Relaxed structures: Ag(001) on CeO2(110) (fluorite structure)

The metal film is strained to fit the substrate, and the learned potential PET-MAD placed it. DFT then relaxed the substrate's upper half and the film's two nearest planes, with the rest of the film rigid.

The interface (32 Ag, 15 Ce and 30 O atoms), relaxed in r2SCAN+rVV10:
77
Lattice="0 5.421 0 -11.4997 0 0 0 0 27.546" pbc="T T F"
O -11.498 1.43 5.5
O -7.665 1.43 5.5
O -3.831 1.43 5.5
O -7.666 3.998 5.503
O -3.833 3.998 5.503
O 0 3.998 5.503
Ce -9.584 2.711 5.626
Ce -5.751 2.711 5.626
Ce -1.918 2.711 5.626
Ce -7.666 0 7.311
Ce -3.833 0 7.311
Ce 0.001 0 7.311
O -9.583 1.362 7.381
O -5.75 1.362 7.381
O -1.916 1.362 7.381
O -9.583 4.057 7.382
O -5.75 4.057 7.382
O -1.916 4.057 7.382
O -7.667 1.355 9.305
O -3.833 1.355 9.305
O 0 1.355 9.305
Ce -9.583 2.711 9.305
Ce -5.75 2.711 9.305
Ce -1.917 2.711 9.305
O -7.667 4.066 9.305
O -3.833 4.066 9.305
O 0 4.066 9.305
O -9.599 1.355 11.243
O -5.734 1.354 11.237
O -1.917 1.35 11.222
O -9.6 4.062 11.241
O -5.733 4.063 11.236
O -1.917 4.066 11.221
Ce -7.667 5.418 11.293
Ce -3.831 5.418 11.272
Ce -0.004 5.417 11.277
Ce -9.571 2.707 12.996
Ce -5.761 2.707 12.99
Ce -1.918 2.706 12.976
O -7.662 1.399 13.146
O -7.663 4.007 13.136
O -3.812 1.391 13.199
O -0.027 1.391 13.205
O -3.812 4.018 13.196
O -0.027 4.018 13.197
Ag -3.474 1.313 15.53
Ag -0.444 1.31 15.536
Ag -3.476 4.056 15.539
Ag -0.445 4.054 15.548
Ag -9.112 1.291 15.821
Ag -6.326 1.294 15.794
Ag -9.114 4.022 15.838
Ag -6.327 4.026 15.812
Ag -1.968 2.671 17.619
Ag -1.966 5.382 17.652
Ag -10.652 2.666 17.788
Ag -4.784 2.668 17.772
Ag -10.645 5.379 17.805
Ag -4.787 5.381 17.788
Ag -7.71 2.652 17.882
Ag -7.71 5.366 17.893
Ag -9.152 1.3 19.932
Ag -6.277 1.3 19.932
Ag -3.402 1.3 19.932
Ag -0.527 1.3 19.932
Ag -9.152 4.011 19.932
Ag -6.277 4.011 19.932
Ag -3.402 4.011 19.932
Ag -0.527 4.011 19.932
Ag -10.589 2.656 21.97
Ag -7.714 2.656 21.97
Ag -4.84 2.656 21.97
Ag -1.965 2.656 21.97
Ag -10.589 5.366 21.97
Ag -7.714 5.366 21.97
Ag -4.84 5.366 21.97
Ag -1.965 5.366 21.97

The substrate's slab alone (15 Ce and 30 O atoms), relaxed in r2SCAN+rVV10:
45
Lattice="0 5.421 0 -11.4997 0 0 0 0 27.546" pbc="T T F"
O -11.498 1.43 5.5
O -7.665 1.43 5.5
O -3.831 1.43 5.5
O -7.666 3.998 5.503
O -3.833 3.998 5.503
O 0 3.998 5.503
Ce -9.584 2.711 5.626
Ce -5.751 2.711 5.626
Ce -1.918 2.711 5.626
Ce -7.666 0 7.311
Ce -3.833 0 7.311
Ce 0.001 0 7.311
O -9.583 1.362 7.381
O -5.75 1.362 7.381
O -1.916 1.362 7.381
O -9.583 4.057 7.382
O -5.75 4.057 7.382
O -1.916 4.057 7.382
O -7.667 1.355 9.305
O -3.833 1.355 9.305
O 0 1.355 9.305
Ce -9.583 2.711 9.305
Ce -5.75 2.711 9.305
Ce -1.917 2.711 9.305
O -7.667 4.066 9.305
O -3.833 4.066 9.305
O 0 4.066 9.305
O -9.583 1.363 11.227
O -5.749 1.363 11.227
O -1.916 1.363 11.227
O -9.583 4.058 11.227
O -5.75 4.058 11.227
O -1.916 4.058 11.227
Ce -7.667 0 11.298
Ce -3.833 0 11.298
Ce 0 0 11.298
Ce -9.578 2.71 12.982
Ce -5.745 2.71 12.982
Ce -1.911 2.71 12.982
O -7.667 1.425 13.107
O -3.833 1.425 13.107
O 0 1.425 13.107
O -7.668 3.993 13.107
O -3.835 3.993 13.107
O -0.001 3.993 13.107

The strained film alone (32 Ag atoms), relaxed in r2SCAN+rVV10:
32
Lattice="0 5.421 0 -11.4997 0 0 0 0 27.546" pbc="T T F"
Ag -9.174 0.27 15.016
Ag -6.299 0.27 15.016
Ag -3.424 0.27 15.016
Ag -0.549 0.27 15.016
Ag -9.174 2.981 15.016
Ag -6.299 2.981 15.016
Ag -3.424 2.981 15.016
Ag -0.549 2.981 15.016
Ag -10.61 1.625 17.14
Ag -7.735 1.625 17.14
Ag -4.86 1.625 17.14
Ag -1.985 1.625 17.14
Ag -10.61 4.335 17.14
Ag -7.735 4.335 17.14
Ag -4.86 4.335 17.14
Ag -1.985 4.335 17.14
Ag -9.173 0.269 19.305
Ag -6.298 0.269 19.305
Ag -3.423 0.269 19.305
Ag -0.548 0.269 19.305
Ag -9.173 2.98 19.305
Ag -6.298 2.98 19.305
Ag -3.423 2.98 19.305
Ag -0.548 2.98 19.305
Ag -10.611 1.625 21.343
Ag -7.736 1.625 21.343
Ag -4.861 1.625 21.343
Ag -1.986 1.625 21.343
Ag -10.611 4.335 21.343
Ag -7.736 4.335 21.343
Ag -4.861 4.335 21.343
Ag -1.986 4.335 21.343
